Relaxed crystal structures

NbFeGe (Ima2), no spin, relaxed in r2SCAN:
{"group": "Ima2", "cell": {"a": 7.301, "b": 10.879, "c": 6.344}, "sites": [["Nb", "4b", 0.25, 0.0003, 0], ["Nb", "4b", 0.25, 0.2318, 0.3465], ["Nb", "4b", 0.25, 0.6939, 0.8882], ["Fe", "4a", 0, 0, 0.344], ["Fe", "8c", 0.0394, 0.6199, 0.2064], ["Ge", "4b", 0.25, 0.0354, 0.5832], ["Ge", "8c", 0.0064, 0.6663, 0.5847]]}
